Relaxed point defects in GeCd3Te4 (I-42m)

Each is one defect in a periodic cell, named by the atoms that it adds and removes. Nearby atoms may have rearranged, and its site needn't be the most stable one. Unless it was free, the lattice is the bulk crystal's, which may come from another functional.

One interstitial H atom (Cd18Ge6HTe24, charge +1), relaxed in r2SCAN+rVV10:
49
Lattice="3.2857 -9.8572 -6.5701 3.2857 9.8572 -6.5701 9.8572 -3.2857 6.5701" pbc="T T T"
Ge 6.678 0.088 -12.919
Cd 6.609 -3.398 -9.962
Te 7.772 1.176 -8.706
Te 4.871 -1.753 -8.375
Te 4.923 4.867 -8.378
Te 8.194 -5.073 -8.334
Te 11.485 -1.482 -8.232
H 8.833 2.256 -7.701
Cd 6.651 -6.746 -6.67
Ge 9.831 -3.297 -6.645
Cd 6.521 -0.293 -6.584
Ge 3.381 -3.261 -6.469
Ge 3.355 3.297 -6.537
Te 14.468 -1.53 -5.119
Te 5.066 7.866 -5.128
Te 5.101 -5.125 -4.953
Te 8.27 -8.227 -4.873
Te 8.276 -1.694 -4.862
Te 5.087 1.497 -4.948
Te 11.483 1.932 -4.885
Te 8.454 4.941 -4.894
Te 11.384 -4.868 -4.84
Cd 6.561 -10.065 -3.563
Cd 3.132 -6.598 -3.586
Cd 6.662 3.231 -3.364
Cd 6.58 -3.395 -3.275
Cd 13.11 -3.206 -3.287
Cd 3.343 -0.056 -3.329
Cd 9.832 0.141 -3.329
Cd 9.816 -6.549 -3.176
Te 4.919 -1.755 -1.71
Te 11.496 -1.499 -1.68
Te 1.625 1.545 -1.695
Te 11.592 -8.092 -1.594
Te 8.346 1.808 -1.614
Te 11.619 5.133 -1.478
Te 8.238 -4.875 -1.444
Cd 3.445 -3.566 -0.168
Cd 9.714 -9.562 -0.081
Ge 6.573 0.068 -0.088
Ge 6.608 -6.499 0.014
Cd 9.849 -3.013 0.061
Cd 9.851 3.502 0.086
Te 11.425 -4.791 1.576
Te 11.405 1.672 1.568
Te 8.159 -1.466 1.69
Cd 9.904 0.065 3.341
Cd 9.937 -6.34 3.391
Cd 6.663 -3.128 3.42

One interstitial H atom (Cd18Ge6HTe24, charge -1), loosely relaxed in r2SCAN+rVV10:
49
Lattice="3.2857 -9.8572 -6.5701 3.2857 9.8572 -6.5701 9.8572 -3.2857 6.5701" pbc="T T T"
Cd 6.5 -3.352 -9.782
Cd 9.862 -0.008 -9.769
Te 4.985 5.003 -8.289
Te 11.491 -1.719 -8.188
Te 4.901 -1.635 -8.182
Te 8.266 1.729 -8.184
Te 8.332 -4.77 -8.053
H 4.77 1.788 -7.805
Ge 3.693 2.787 -6.975
Cd 6.193 0.439 -6.677
Cd 13.214 -0.139 -6.566
Cd 6.682 -6.531 -6.543
Cd 6.519 6.576 -6.507
Ge 3.292 9.803 -6.536
Ge 9.894 -3.2 -6.318
Te 7.919 -1.409 -5.171
Te 11.637 -5.217 -5.047
Te 4.994 -4.901 -4.963
Te 11.56 1.518 -4.966
Te 8.193 -8.242 -4.876
Te 8.154 4.91 -4.91
Te 14.823 -1.697 -4.835
Te 4.934 8.175 -4.786
Te 4.918 1.738 -4.513
Cd 9.718 -0.081 -3.481
Cd 13.058 -3.463 -3.365
Cd 6.604 -3.145 -3.394
Cd 9.914 -6.599 -3.312
Cd 3.356 -6.499 -3.305
Cd 9.843 6.509 -3.3
Cd 3.189 -0.006 -3.127
Cd 6.699 3.357 -3.032
Te 11.356 -1.763 -1.896
Te 8.248 -4.857 -1.808
Te 11.461 -8.309 -1.667
Te 11.442 4.83 -1.674
Te 4.89 -1.713 -1.616
Te 8.369 1.583 -1.617
Te 1.632 1.736 -1.516
Cd 9.824 -3.259 -0.069
Ge 13.088 -6.566 0.02
Ge 6.679 -6.512 0.002
Ge 6.602 -0.03 0.017
Cd 10.144 3.005 0.097
Te 11.435 -4.825 1.673
Te 8.26 -1.688 1.709
Te 11.782 1.425 1.667
Cd 9.818 -6.582 3.23
Cd 9.943 0.064 3.251

One interstitial H atom (Cd18Ge6HTe24, atomic moments summing to 0.6 μB), loosely relaxed in r2SCAN+rVV10:
49
Lattice="3.2857 -9.8572 -6.5701 3.2857 9.8572 -6.5701 9.8572 -3.2857 6.5701" pbc="T T T"
Cd 6.455 -3.398 -9.9
Cd 9.823 0.001 -9.842
Cd 6.551 3.29 -9.846
Te 8.22 -4.869 -8.173
Te 4.917 -1.673 -8.239
Te 11.499 -1.611 -8.207
Te 8.169 1.62 -8.2
Te 4.933 4.989 -8.239
H 4.761 1.779 -8.013
Ge 3.828 2.711 -7.087
Cd 6.664 -6.594 -6.552
Cd 6.536 -0.035 -6.578
Ge 3.315 -9.841 -6.54
Ge 3.296 -3.281 -6.499
Ge 9.911 -3.29 -6.483
Cd 6.542 6.559 -6.487
Te 8.238 -8.231 -4.866
Te 11.593 -5.088 -4.935
Te 4.994 -5.019 -4.905
Te 14.742 -1.652 -4.881
Te 8.154 -1.627 -4.89
Te 11.532 1.605 -4.939
Te 8.227 4.938 -4.905
Te 5.006 1.579 -4.806
Te 4.91 8.154 -4.843
Cd 6.527 -3.294 -3.265
Cd 13.079 -3.338 -3.286
Cd 9.794 0.068 -3.308
Cd 13.064 3.328 -3.287
Cd 9.892 -6.572 -3.241
Cd 3.202 0.014 -3.228
Cd 6.594 3.359 -3.209
Cd 9.85 6.577 -3.239
Te 8.279 -4.847 -1.656
Te 11.4 -1.674 -1.692
Te 11.539 -8.228 -1.631
Te 4.823 -1.707 -1.646
Te 1.66 1.741 -1.627
Te 8.264 1.72 -1.612
Te 11.464 4.92 -1.6
Cd 9.907 -9.883 -0.013
Ge 6.606 -6.559 -0.024
Ge 6.569 -0.012 -0.008
Cd 9.784 -3.2 0.088
Cd 10.047 3.135 0.114
Te 11.75 1.421 1.482
Te 11.41 -4.858 1.681
Te 8.203 -1.581 1.753
Cd 9.98 0.142 3.217
